Relaxed point defects in Ba2Zn2P3 (C2/m)

Each is one defect in a periodic cell, named by the atoms that it adds and removes. Nearby atoms may have rearranged, and its site needn't be the most stable one. Unless it was free, the lattice is the bulk crystal's, which may come from another functional.

One interstitial Cl atom (Ba20ClP30Zn20), relaxed in r2SCAN+rVV10 with the lattice free:
71
Lattice="-7.3611 0.0344 9.96 -8.3407 -10.5624 0.0262 0.0132 -21.1351 -0.0659" pbc="T T T"
P -1.971 -21.154 0.346
P -2.012 -4.247 0.321
P -1.999 -16.964 0.441
P -1.96 -8.376 0.42
P -1.825 -12.622 0.55
Zn -7.838 -23.72 1.207
Zn -7.937 -27.711 1.382
Zn -7.792 -18.858 1.391
Zn -1.457 -6.261 1.394
Zn -1.45 -2.163 1.35
Ba -5.021 -21.135 1.475
Zn -7.852 -10.609 1.511
Zn -1.416 -10.451 1.504
Ba -4.989 -25.407 1.598
Ba -4.947 -16.943 1.615
Zn -7.721 -14.785 1.552
Zn -1.834 -19.109 1.748
Ba -4.919 -12.619 1.669
Zn -1.819 -14.881 1.779
Ba -4.96 -8.42 1.779
P -7.921 -25.681 2.631
P -7.92 -16.84 2.822
P -7.895 -12.732 2.811
P -7.979 -8.606 2.818
P -7.951 -20.688 3.023
P -7.003 -22.656 3.135
Cl -3.396 -2.143 3.099
P -3.762 -19.104 3.709
P -3.762 -14.826 3.708
P -4.014 -10.529 4.025
P -4.035 -6.196 4.075
Ba -9.788 -23.137 4.344
Ba -9.659 -27.531 4.417
Ba -9.963 -18.874 4.538
Ba -9.811 -10.704 4.542
Ba -9.891 -14.764 4.551
Ba -5.77 -16.938 5.479
Ba -5.838 -12.765 5.53
Ba -5.973 -8.4 5.527
Ba -5.987 -3.995 5.473
Ba -5.828 -21.048 5.573
P -11.636 -29.558 5.891
P -11.646 -25.368 5.879
P -11.876 -21.104 6.194
P -11.904 -16.853 6.264
P -11.921 -12.63 6.536
P -7.714 -18.961 7.183
P -7.743 -14.813 7.182
P -7.69 -10.55 7.201
P -7.649 -6.244 7.196
P -7.605 -23.168 7.261
Zn -13.781 -21.12 8.1
Ba -10.582 -23.268 8.179
Zn -13.752 -16.795 8.157
Ba -10.64 -6.318 8.222
Ba -10.667 -19.008 8.325
Zn -13.621 -12.634 8.25
Ba -10.667 -10.468 8.326
Zn -14.09 -25.425 8.445
Ba -10.681 -14.717 8.401
Zn -7.735 -21.119 8.524
Zn -7.862 -16.896 8.489
Zn -7.752 -12.621 8.495
Zn -7.702 -8.369 8.505
Zn -14.128 -29.571 8.553
Zn -7.663 -4.166 8.562
P -13.577 -23.3 9.34
P -13.67 -18.958 9.427
P -13.597 -27.498 9.532
P -13.634 -14.755 9.597
P -13.624 -10.511 9.641
